Relaxed point defects in Ni5Si2 (Cccm)

Each is one defect in a periodic cell, named by the atoms that it adds and removes. Nearby atoms may have rearranged, and its site needn't be the most stable one. Unless it was free, the lattice is the bulk crystal's, which may come from another functional.

One interstitial C atom (CNi60Si24), relaxed in r2SCAN with the lattice free:
85
Lattice="0 0 9.743 0.0062 -11.0917 0 8.479 5.5411 -4.8715" pbc="T T T"
Ni 8.463 -3.045 -3.663
Ni 8.453 2.998 -3.661
Ni 7.587 -1.027 -2.494
Ni 4.745 -6.589 -2.447
Ni 6.575 -4.515 -2.435
Si 4.343 -4.267 -2.435
Si 7.16 1.288 -2.448
Si 6.97 4.255 -2.447
Ni 2.857 -8.058 -1.219
Ni 2.825 -5.541 -1.223
Ni 2.86 -3.01 -1.221
Ni 5.67 -2.545 -1.224
Ni 5.69 -0.025 -1.23
Ni 5.675 2.547 -1.222
Ni 8.464 3.001 -1.225
Ni 8.474 5.525 -1.217
C 1.42 -8.322 -0.005
Si 4.375 -6.797 -0.005
Ni 6.583 -6.581 -0.005
Ni 0.814 -6.533 -0.005
Ni 4.755 -4.5 -0.005
Si 1.33 -4.212 -0.005
Si 6.993 -4.247 -0.005
Si 1.505 -1.341 -0.005
Si 7.174 -1.304 -0.005
Ni 3.743 -1.033 -0.005
Ni 2.02 0.979 -0.005
Ni 7.58 1.034 -0.005
Si 4.247 1.259 -0.005
Ni 2.857 -8.058 1.209
Ni 2.825 -5.541 1.212
Ni 2.86 -3.01 1.211
Ni 5.67 -2.545 1.214
Ni 0.009 -0.013 1.212
Ni 5.69 -0.025 1.219
Ni 5.675 2.547 1.211
Ni 8.464 3.001 1.214
Ni 8.474 5.525 1.207
Ni 4.745 -6.589 2.436
Ni 0.917 -4.49 2.429
Ni 6.575 -4.515 2.425
Si 4.343 -4.267 2.425
Si 4.154 -1.3 2.424
Ni 1.917 -1.063 2.429
Ni 3.726 1.015 2.378
Si 7.16 1.288 2.437
Si 6.97 4.255 2.436
Si 1.511 -9.851 2.495
Si 1.33 -6.794 2.495
Ni 7.587 -1.027 2.483
Ni 0.018 -8.543 3.638
Ni 2.822 -8.102 3.638
Ni 2.85 -3.013 3.647
Ni 5.638 -2.559 3.65
Ni 5.624 0.012 3.642
Ni 5.643 2.533 3.647
Ni 2.839 -5.537 3.654
Ni 8.463 -3.045 3.652
Ni 8.453 2.998 3.65
Si 4.326 -6.857 4.866
Ni 0.913 -6.563 4.866
Ni 6.565 -6.604 4.866
Ni 4.737 -4.523 4.866
Si 6.945 -4.306 4.866
Si 1.329 -4.236 4.866
Si 1.505 -1.318 4.866
Si 7.066 -1.271 4.866
Ni 3.734 -1.046 4.866
Ni 1.921 1.01 4.866
Ni 7.57 1.021 4.866
Si 4.139 1.292 4.866
Ni 0.018 -8.543 6.094
Ni 2.822 -8.102 6.094
Ni 2.839 -5.537 6.078
Ni 2.85 -3.013 6.086
Ni 5.638 -2.559 6.083
Ni 5.624 0.012 6.091
Ni 5.643 2.533 6.086
Si 1.511 -9.851 7.238
Si 1.33 -6.794 7.238
Ni 0.917 -4.49 7.304
Si 4.154 -1.3 7.309
Ni 1.917 -1.063 7.304
Ni 3.726 1.015 7.355
Ni 0.009 -0.013 8.52

One interstitial H atom (HNi60Si24), relaxed in r2SCAN with the lattice free:
85
Lattice="0 0 9.741 -0.0021 -11.0435 0 8.4733 -5.5201 -4.8705" pbc="T T T"
Ni 8.461 -14.035 -3.659
Ni 8.468 -8.054 -3.66
Ni 8.459 -5.528 -3.661
Ni 7.569 -12.071 -2.442
Si 7.148 -9.752 -2.442
Si 6.962 -6.816 -2.442
Ni 4.735 -6.549 -2.442
Ni 6.551 -4.493 -2.442
Si 4.323 -4.225 -2.442
Ni 8.461 -14.035 -1.225
Ni 5.654 -13.574 -1.225
Ni 5.651 -11.052 -1.228
Ni 5.643 -8.512 -1.222
Ni 2.821 -8.057 -1.222
Ni 8.468 -8.054 -1.224
Ni 2.814 -5.518 -1.228
Ni 8.459 -5.528 -1.223
Ni 2.81 -2.995 -1.225
Si 6.964 -15.279 -0.004
Si 7.154 -12.331 -0.006
Ni 3.731 -12.087 -0.011
Ni 1.912 -10.016 0.013
Ni 7.554 -10.011 -0.002
Si 4.14 -9.779 -0.033
Si 4.324 -6.79 -0.033
Ni 0.91 -6.558 -0.002
Ni 6.553 -6.554 0.013
Ni 4.733 -4.482 -0.011
Si 1.311 -4.239 -0.006
Si 1.501 -1.29 -0.004
Ni 8.47 -14.035 1.21
Ni 5.657 -13.578 1.211
Ni 5.641 -11.054 1.209
Ni 5.623 -8.522 1.207
Ni 2.841 -8.048 1.207
Ni 2.824 -5.515 1.209
Ni 2.807 -2.991 1.211
Si 4.141 -12.355 2.428
Ni 1.908 -12.071 2.428
Ni 7.56 -12.077 2.428
Ni 3.695 -10.054 2.428
Si 1.474 -9.759 2.428
Si 7.142 -9.758 2.428
H 4.232 -8.285 2.428
Si 1.323 -6.812 2.428
Si 6.991 -6.81 2.428
Ni 4.769 -6.516 2.428
Ni 0.905 -4.493 2.428
Ni 6.557 -4.498 2.428
Si 4.324 -4.214 2.428
Ni 8.47 -14.035 3.647
Ni 5.657 -13.578 3.646
Ni 5.641 -11.054 3.647
Ni 5.623 -8.522 3.65
Ni 2.841 -8.048 3.65
Ni 2.824 -5.515 3.647
Ni 2.807 -2.991 3.646
Ni 1.912 -10.016 4.843
Ni 6.553 -6.554 4.843
Si 6.964 -15.279 4.861
Si 7.154 -12.331 4.863
Ni 3.731 -12.087 4.868
Ni 7.554 -10.011 4.858
Si 4.14 -9.779 4.89
Si 4.324 -6.79 4.89
Ni 0.91 -6.558 4.858
Ni 4.733 -4.482 4.868
Si 1.311 -4.239 4.863
Si 1.501 -1.29 4.861
Ni 5.654 -13.574 6.081
Ni 5.651 -11.052 6.085
Ni 0.006 -11.041 6.08
Ni 5.643 -8.512 6.079
Ni 2.821 -8.057 6.079
Ni 2.814 -5.518 6.085
Ni 2.81 -2.995 6.081
Ni 0.004 -2.534 6.082
Si 4.142 -12.344 7.299
Ni 1.913 -12.076 7.299
Ni 3.73 -10.021 7.299
Si 1.503 -9.753 7.299
Si 1.317 -6.818 7.299
Ni 0.896 -4.499 7.299
Ni 0.006 -11.041 8.518
Ni 0.004 -2.534 8.516

One interstitial N atom (NNi60Si24), relaxed in r2SCAN with the lattice free:
85
Lattice="0 0 9.7544 0.0105 -11.0925 0 8.4731 5.5382 -4.8772" pbc="T T T"
Ni 8.46 -3.053 -3.667
Ni 8.458 2.994 -3.663
Ni 6.58 -4.513 -2.451
Ni 7.589 -1.024 -2.5
Si 7.157 1.288 -2.451
Si 6.963 4.253 -2.455
Ni 4.739 -6.596 -2.436
Si 4.346 -4.27 -2.432
Ni 2.859 -8.056 -1.221
Ni 2.815 -5.543 -1.226
Ni 2.85 -3.011 -1.224
Ni 5.669 -2.55 -1.226
Ni 5.691 -0.03 -1.233
Ni 5.668 2.542 -1.223
Ni 8.442 3.002 -1.224
Ni 8.458 5.521 -1.215
N 1.423 -8.324 -0.005
Si 4.371 -6.793 -0.005
Ni 6.576 -6.585 -0.005
Ni 0.805 -6.525 -0.005
Ni 4.744 -4.498 -0.005
Si 6.985 -4.25 -0.005
Si 1.323 -4.219 -0.005
Si 1.513 -1.336 -0.005
Si 7.172 -1.308 -0.005
Ni 3.747 -1.036 -0.005
Ni 2.03 0.971 -0.005
Ni 7.58 1.027 -0.005
Si 4.254 1.247 -0.005
Ni 2.859 -8.056 1.21
Ni 2.815 -5.543 1.216
Ni 2.85 -3.011 1.214
Ni 5.669 -2.55 1.215
Ni 0.02 -0.012 1.216
Ni 5.691 -0.03 1.222
Ni 5.668 2.542 1.213
Ni 8.442 3.002 1.213
Ni 8.458 5.521 1.205
Ni 4.739 -6.596 2.426
Ni 6.58 -4.513 2.441
Si 4.346 -4.27 2.422
Si 4.151 -1.305 2.426
Ni 3.72 1.007 2.377
Si 7.157 1.288 2.441
Si 6.963 4.253 2.445
Si 1.512 -9.862 2.515
Si 1.334 -6.785 2.515
Ni 0.923 -4.482 2.455
Ni 1.912 -1.073 2.455
Ni 7.589 -1.024 2.49
Ni 0.018 -8.541 3.642
Ni 2.828 -8.106 3.642
Ni 5.617 0.013 3.644
Ni 2.85 -5.538 3.662
Ni 8.46 -3.053 3.656
Ni 2.866 -3.018 3.654
Ni 5.64 -2.558 3.654
Ni 5.64 2.534 3.651
Ni 8.458 2.994 3.653
Si 4.334 -6.859 4.872
Ni 0.916 -6.559 4.872
Ni 6.575 -6.611 4.872
Ni 4.743 -4.524 4.872
Si 6.948 -4.316 4.872
Si 1.336 -4.229 4.872
Si 1.5 -1.325 4.872
Si 7.054 -1.264 4.872
Ni 3.728 -1.043 4.872
Ni 1.919 1.004 4.872
Ni 7.561 1.02 4.872
Si 4.136 1.292 4.872
Ni 0.018 -8.541 6.102
Ni 2.828 -8.106 6.102
Ni 2.85 -5.538 6.082
Ni 2.866 -3.018 6.09
Ni 5.64 -2.558 6.09
Ni 5.617 0.013 6.1
Ni 5.64 2.534 6.092
Si 1.512 -9.862 7.229
Si 1.334 -6.785 7.229
Ni 0.923 -4.482 7.289
Si 4.151 -1.305 7.318
Ni 1.912 -1.073 7.289
Ni 3.72 1.007 7.367
Ni 0.02 -0.012 8.528

One interstitial B atom (BNi60Si24), relaxed in r2SCAN with the lattice free:
85
Lattice="0 0 9.7145 -0.0095 -11.0719 0 8.5063 -5.5287 -4.8572" pbc="T T T"
Ni 8.444 -14.024 -3.663
Ni 8.496 -5.533 -3.706
Si 7.173 -9.752 -2.463
Si 6.997 -6.815 -2.488
Ni 4.774 -6.547 -2.483
Ni 6.586 -4.491 -2.453
Ni 7.568 -12.073 -2.4
Si 4.357 -4.233 -2.435
Ni 5.639 -8.519 -1.275
Ni 2.885 -8.075 -1.275
Ni 8.499 -5.527 -1.264
Ni 8.486 -14.052 -1.242
Ni 5.65 -13.605 -1.207
Ni 5.643 -11.057 -1.22
Ni 8.487 -8.037 -1.238
Ni 2.881 -5.537 -1.22
Ni 2.874 -2.989 -1.207
Ni 1.966 -10.104 -0.092
Ni 7.631 -10.052 -0.098
Ni 0.894 -6.542 -0.098
Ni 6.559 -6.49 -0.092
Si 6.995 -15.286 -0.026
Si 7.183 -12.348 -0.008
Si 4.188 -9.74 -0.005
Si 4.336 -6.854 -0.005
Si 1.342 -4.246 -0.008
Si 1.529 -1.308 -0.026
Ni 3.753 -12.087 0.056
Ni 4.771 -4.507 0.056
Ni 5.953 -8.504 1.108
Ni 2.571 -8.09 1.108
Ni 5.7 -13.578 1.213
Ni 5.706 -11.03 1.21
Ni 2.819 -5.564 1.21
Ni 2.825 -3.016 1.213
Ni 0.002 -2.537 1.184
B 4.262 -8.297 2.08
Si 4.164 -12.4 2.422
Ni 1.906 -12.115 2.394
Ni 7.613 -12.116 2.439
Ni 3.618 -10.136 2.387
Si 1.416 -9.793 2.371
Si 7.25 -9.82 2.434
Si 1.274 -6.774 2.434
Si 7.108 -6.801 2.371
Ni 4.906 -6.458 2.387
Ni 0.911 -4.478 2.439
Ni 6.619 -4.478 2.394
Si 4.361 -4.194 2.422
Ni 5.643 -8.563 3.543
Ni 2.881 -8.031 3.543
Ni 5.682 -13.608 3.641
Ni 5.657 -11.08 3.625
Ni 2.867 -5.514 3.625
Ni 2.843 -2.986 3.641
Ni 1.933 -10.031 4.744
Ni 6.591 -6.562 4.744
Si 6.999 -15.312 4.812
Si 7.178 -12.343 4.84
Ni 7.601 -10.025 4.819
Si 4.162 -9.793 4.845
Si 4.362 -6.801 4.845
Ni 0.924 -6.569 4.819
Si 1.346 -4.25 4.84
Si 1.526 -1.282 4.812
Ni 3.747 -12.104 4.871
Ni 4.777 -4.489 4.871
Ni 0.029 -11.061 6.008
Ni 0.016 -8.529 6.042
Ni 5.682 -8.518 5.994
Ni 2.842 -8.076 5.994
Ni 5.693 -13.588 6.069
Ni 5.688 -11.059 6.057
Ni 2.836 -5.535 6.057
Ni 2.831 -3.006 6.069
Ni 0.08 -2.57 6.052
Ni 3.75 -10.047 7.231
Si 1.527 -9.779 7.227
Si 4.167 -12.361 7.28
Ni 1.938 -12.103 7.262
Si 1.352 -6.842 7.252
Ni 0.957 -4.521 7.314
Ni 0.025 -11.067 8.451
Ni 0.038 -8.557 8.476
Ni 0.039 -2.541 8.473

One interstitial S atom (Ni60SSi24), relaxed in r2SCAN with the lattice free:
85
Lattice="0 0 9.7495 0.0122 -11.1179 0 8.5259 5.5496 -4.8748" pbc="T T T"
Ni 8.519 -5.575 -3.676
Ni 8.487 3.008 -3.7
Si 4.367 -4.282 -2.468
Ni 7.666 -0.969 -2.517
Si 7.209 1.305 -2.454
Ni 4.809 -6.597 -2.381
Ni 6.592 -4.577 -2.441
Si 7.034 4.253 -2.445
Ni 2.847 -3.03 -1.267
Ni 8.194 -2.998 -1.277
Ni 5.672 -0.022 -1.264
Ni 2.833 -8.14 -1.236
Ni 2.841 -5.567 -1.227
Ni 5.617 -2.589 -1.229
Ni 5.646 2.496 -1.246
Ni 6.625 -6.68 -0.074
Si 4.359 -6.901 -0.006
Ni 0.899 -6.563 -0.01
Ni 4.743 -4.576 -0.042
Si 6.935 -4.409 -0.008
Si 1.338 -4.253 -0.036
Si 1.51 -1.34 -0.036
Si 7.055 -1.277 -0.023
Ni 3.748 -1.06 -0.03
Ni 1.949 0.97 -0.01
Ni 7.56 1.06 -0.027
Si 4.173 1.257 -0.027
Ni 0.034 -8.569 1.209
Ni 2.827 -8.141 1.209
Ni 2.867 -5.586 1.199
Ni 8.5 -5.585 1.214
Ni 2.887 -3.051 1.174
Ni 8.256 -3.058 1.236
Ni 5.637 -2.612 1.197
Ni 5.664 -0.023 1.204
Ni 5.633 2.528 1.207
Ni 8.505 3.002 1.178
Si 1.511 -9.858 2.348
Si 1.35 -6.852 2.348
Ni 4.795 -6.584 2.434
Ni 0.931 -4.51 2.354
Si 4.34 -4.296 2.43
Si 4.165 -1.348 2.421
Ni 1.918 -1.083 2.354
Ni 7.647 -0.998 2.443
Ni 3.708 0.926 2.357
Si 7.2 1.292 2.395
Si 7.008 4.239 2.407
Ni 6.578 -4.564 2.493
Ni 3.193 -8.163 3.598
Ni 2.828 -3.038 3.609
Ni 0.021 -2.555 3.609
Ni 5.729 -2.539 3.629
Ni 5.702 -0.021 3.611
Ni 5.757 2.546 3.646
Ni 8.528 2.987 3.608
Ni 2.768 -5.613 3.654
Ni 0.08 0.02 3.654
S 1.43 -8.355 4.77
Ni 6.644 -6.585 4.833
Ni 4.762 -4.481 4.801
Si 1.313 -4.213 4.847
Si 1.536 -1.38 4.847
Si 7.201 -1.3 4.848
Ni 3.814 -1.103 4.848
Ni 7.626 1.017 4.844
Si 4.452 -6.752 4.867
Si 7.027 -4.26 4.869
Si 4.319 1.234 4.852
Ni 0.706 -6.397 5.139
Ni 2.142 0.804 5.139
Ni 3.131 -8.103 6.11
Ni 2.887 -5.576 6.089
Ni 2.87 -3.045 6.053
Ni 5.741 -2.571 6.082
Ni 5.71 -0.02 6.079
Ni 5.738 2.569 6.072
Ni 0.921 -4.531 7.253
Si 4.174 -1.335 7.27
Ni 1.927 -1.062 7.253
Ni 3.727 0.955 7.318
Si 1.499 -9.858 7.38
Si 1.361 -6.853 7.38
Ni 0.028 -8.57 8.514
Ni 0.007 -0.026 8.523

One interstitial F atom (FNi60Si24), relaxed in r2SCAN with the lattice free:
85
Lattice="0 0 9.7663 0.0058 -11.0381 0 8.513 5.5146 -4.8831" pbc="T T T"
Ni 8.501 -5.48 -3.67
Ni 8.497 3.01 -3.694
Ni 7.648 -0.94 -2.599
Si 4.354 -4.203 -2.494
Si 7.198 1.311 -2.474
Ni 4.78 -6.538 -2.396
Si 7.018 4.216 -2.447
Ni 6.573 -4.571 -2.322
Ni 8.251 -2.911 -1.317
Ni 5.721 -0.031 -1.25
Ni 2.785 -8.026 -1.222
Ni 2.854 -5.513 -1.237
Ni 2.924 -3 -1.222
Ni 5.628 -2.529 -1.222
Ni 5.718 2.517 -1.227
Ni 8.506 2.948 -1.245
Si 4.356 -6.836 -0.019
Ni 6.613 -6.551 -0.019
Ni 0.9 -6.481 -0.019
Ni 4.809 -4.544 -0.019
Si 7.045 -4.292 -0.019
Si 1.353 -4.19 -0.019
Si 1.503 -1.282 -0.019
Si 7.202 -1.277 -0.019
Ni 3.753 -0.993 -0.019
Ni 1.949 1.006 -0.019
Ni 7.593 1.015 -0.019
Si 4.2 1.295 -0.019
Ni 0.08 -8.496 1.184
Ni 2.785 -8.026 1.184
Ni 2.854 -5.513 1.2
Ni 2.924 -3 1.184
Ni 5.628 -2.529 1.184
Ni 5.721 -0.031 1.213
Ni 5.718 2.517 1.189
Ni 8.506 2.948 1.208
Ni 8.251 -2.911 1.279
Ni 6.573 -4.571 2.284
Ni 1.93 -1.024 2.271
Ni 3.773 1.036 2.271
Ni 4.78 -6.538 2.358
Ni 0.928 -4.487 2.358
Si 7.198 1.311 2.437
Si 7.018 4.216 2.409
Si 1.531 -9.711 2.464
Si 1.354 -6.822 2.456
Si 4.354 -4.203 2.456
Si 4.178 -1.315 2.464
Ni 7.648 -0.94 2.561
Ni 3.056 -8.043 3.609
Ni 2.854 -5.513 3.64
Ni 8.501 -5.48 3.633
Ni 2.653 -2.983 3.609
Ni 5.971 -2.599 3.566
Ni 5.71 2.579 3.638
Ni 0.087 -0.046 3.652
Ni 5.616 0.058 3.652
Ni 8.497 3.01 3.656
Ni 1.487 -9.391 4.864
Ni 0.988 -6.696 4.864
Si 4.415 -6.693 4.864
Ni 6.629 -6.526 4.864
Si 1.293 -4.332 4.864
Ni 4.72 -4.329 4.864
Si 7.019 -4.233 4.864
Ni 4.221 -1.635 4.864
Si 1.535 -1.353 4.864
Si 7.177 -1.218 4.864
F 2.851 0.006 4.864
Ni 7.609 1.04 4.864
Si 4.168 1.366 4.864
Ni 3.056 -8.043 6.12
Ni 2.854 -5.513 6.089
Ni 2.653 -2.983 6.12
Ni 0.087 -0.046 6.076
Ni 5.616 0.058 6.076
Ni 5.71 2.579 6.091
Ni 5.971 -2.599 6.162
Si 1.531 -9.711 7.265
Si 1.354 -6.822 7.272
Si 4.178 -1.315 7.265
Ni 0.928 -4.487 7.37
Ni 1.93 -1.024 7.457
Ni 3.773 1.036 7.457
Ni 0.08 -8.496 8.544
